Relaxed structures: Pm-3m LaZn(110) on Fm-3m CaS(100)

5 cells of LaZn(110) on 6 of CaS(100), with [1-1-2] along [01-3]; the film is strained by +2.1% and −3.8% in the plane and +1.5% along its normal. The learned potential PET-MAD placed the film on the substrate, for up to three pairs of terminations. DFT then relaxed up to 6 Å on each side of the interface, with the rest of the substrate held and the rest of the film rigid, and the same atoms of each slab alone.

The interface (42 Ca, 25 La, 42 S and 25 Zn atoms), relaxed in r2SCAN+rVV10:
134
Lattice="4.0193 8.0386 0 -8.0386 8.0386 0 0 0 44.8" pbc="T T F"
S -2.006 2.008 7.094
S -6.026 6.027 7.094
S -2.006 6.027 7.094
S 2.013 6.027 7.094
S -6.026 10.046 7.094
S -2.006 10.046 7.094
Ca -4.016 4.017 7.176
Ca 0.003 4.017 7.176
Ca -8.035 8.036 7.176
Ca -4.016 8.036 7.176
Ca 0.003 8.036 7.176
Ca -4.016 12.055 7.176
Ca -2.007 2.009 9.934
Ca -6.027 6.028 9.934
Ca -2.007 6.028 9.934
Ca 2.012 6.028 9.934
Ca -6.027 10.047 9.934
Ca -2.007 10.047 9.934
S 0 -0.001 9.969
S -4.019 4.019 9.969
S 0 4.019 9.969
S -4.019 8.038 9.969
S 0 8.038 9.969
S -4.019 12.057 9.969
Ca 0 0 12.792
S -2.01 2.01 12.792
Ca -4.019 4.019 12.792
Ca 0 4.019 12.792
S -6.029 6.029 12.792
S -2.01 6.029 12.792
S 2.01 6.029 12.792
Ca -4.019 8.039 12.792
Ca 0 8.039 12.792
S -6.029 10.048 12.792
S -2.01 10.048 12.792
Ca -4.019 12.058 12.792
S 0 0 15.634
Ca -2.01 2.01 15.634
S -4.019 4.019 15.634
S 0 4.019 15.634
Ca -6.029 6.029 15.634
Ca -2.01 6.029 15.634
Ca 2.01 6.029 15.634
S -4.019 8.039 15.634
S 0 8.039 15.634
Ca -6.029 10.048 15.634
Ca -2.01 10.048 15.634
S -4.019 12.058 15.634
Ca 0 0 18.476
S -2.01 2.01 18.476
Ca -4.019 4.019 18.476
Ca 0 4.019 18.476
S -6.029 6.029 18.476
S -2.01 6.029 18.476
S 2.01 6.029 18.476
Ca -4.019 8.039 18.476
Ca 0 8.039 18.476
S -6.029 10.048 18.476
S -2.01 10.048 18.476
Ca -4.019 12.058 18.476
Ca -1.964 1.969 21.335
Ca -5.985 5.997 21.287
Ca -2.012 6.021 21.311
Ca 1.956 6.05 21.298
S -8.006 8.011 21.288
S -4.022 8.04 21.343
S -0.045 8.082 21.283
Ca -2.068 10.076 21.331
S 0.04 12.002 21.279
S -4.063 12.081 21.282
S -0.005 3.998 21.359
Ca -6.029 10.044 21.354
Ca -3.875 3.885 24.021
Ca -0.178 8.135 24.034
Ca -4.127 12.231 24.046
Ca -3.926 15.899 24.036
S -2.015 6.004 24.137
S 1.887 6.172 24.078
S -1.898 13.933 24.056
Ca -4.047 7.989 24.23
S -2.146 10.195 24.246
Ca 0.034 4.05 24.257
S 2.123 9.874 24.316
S -6.033 10.032 24.343
La -1.496 12.807 26.887
La 1.514 7.572 26.958
Zn -2.811 2.844 27.071
La -1.999 6.036 27.13
Zn -1.241 9.222 27.134
La -4.282 10.544 27.102
Zn -4.301 13.618 27.143
La 0.327 1.454 27.169
Zn 1.068 4.474 27.344
Zn -4.713 7.605 27.405
Zn -3.938 5.527 29.604
Zn -0.291 7.135 29.596
Zn -2.905 11.978 29.611
La -0.927 3.834 29.733
Zn 2.558 8.702 29.725
La -0.152 10.332 29.738
Zn -6.117 10.356 29.702
La -6.669 7.134 29.778
La 2.403 5.44 29.906
La -3.197 8.656 29.884
La 0.389 1.282 32.398
Zn -2.424 2.89 32.398
Zn 0.791 4.498 32.398
La -2.022 6.105 32.398
Zn -4.836 7.713 32.398
La 1.193 7.713 32.398
Zn -1.62 9.321 32.398
La -4.434 10.929 32.398
La -1.218 12.536 32.398
Zn -4.032 14.144 32.398
La -0.817 3.685 34.991
La 2.398 5.292 34.991
La -6.444 6.9 34.991
La -3.229 8.508 34.991
La -0.014 10.116 34.991
Zn -3.629 5.301 35.15
Zn -0.413 6.909 35.15
Zn 2.802 8.516 35.15
Zn -6.04 10.124 35.15
Zn -2.825 11.732 35.15
Zn -2.404 2.853 37.599
Zn 0.812 4.46 37.599
Zn -4.815 7.676 37.599
Zn -1.6 9.284 37.599
Zn -4.011 14.107 37.599
La 0.41 1.247 37.715
La -2.002 6.07 37.715
La 1.213 7.678 37.715
La -4.414 10.893 37.715
La -1.198 12.501 37.715

The strained slab of Pm-3m LaZn(110) alone (25 La and 25 Zn atoms), relaxed in r2SCAN+rVV10:
50
Lattice="4.0193 8.0386 0 -8.0386 8.0386 0 0 0 24" pbc="T T F"
La 0.314 1.304 6.766
Zn -2.514 2.9 6.81
Zn 0.76 4.527 6.817
La -2.071 6.123 6.775
Zn -4.885 7.731 6.818
La 1.131 7.733 6.773
Zn -1.664 9.347 6.817
La -4.487 10.937 6.775
La -1.302 12.56 6.764
Zn -4.119 14.15 6.808
Zn -3.735 5.399 9.281
Zn -0.497 6.991 9.29
Zn 2.696 8.617 9.29
Zn -6.13 10.208 9.285
Zn -2.918 11.821 9.289
La -0.905 3.778 9.355
La 2.322 5.391 9.399
La -6.552 6.985 9.351
La -3.295 8.607 9.381
La -0.106 10.201 9.396
La 0.306 1.354 12.008
Zn -2.507 2.962 12.008
Zn 0.708 4.57 12.008
La -2.105 6.177 12.008
Zn -4.919 7.785 12.008
La 1.11 7.785 12.008
Zn -1.703 9.393 12.008
La -4.517 11.001 12.008
La -1.302 12.608 12.008
Zn -4.115 14.216 12.008
La -0.9 3.757 14.601
La 2.315 5.364 14.601
La -6.527 6.972 14.601
La -3.312 8.58 14.601
La -0.097 10.188 14.601
Zn -3.712 5.373 14.76
Zn -0.496 6.981 14.76
Zn 2.719 8.588 14.76
Zn -6.123 10.196 14.76
Zn -2.908 11.804 14.76
Zn -2.487 2.925 17.209
Zn 0.729 4.532 17.209
Zn -4.898 7.748 17.209
Zn -1.683 9.355 17.209
Zn -4.094 14.179 17.209
La 0.327 1.319 17.325
La -2.085 6.142 17.325
La 1.13 7.75 17.325
La -4.497 10.965 17.325
La -1.281 12.573 17.325
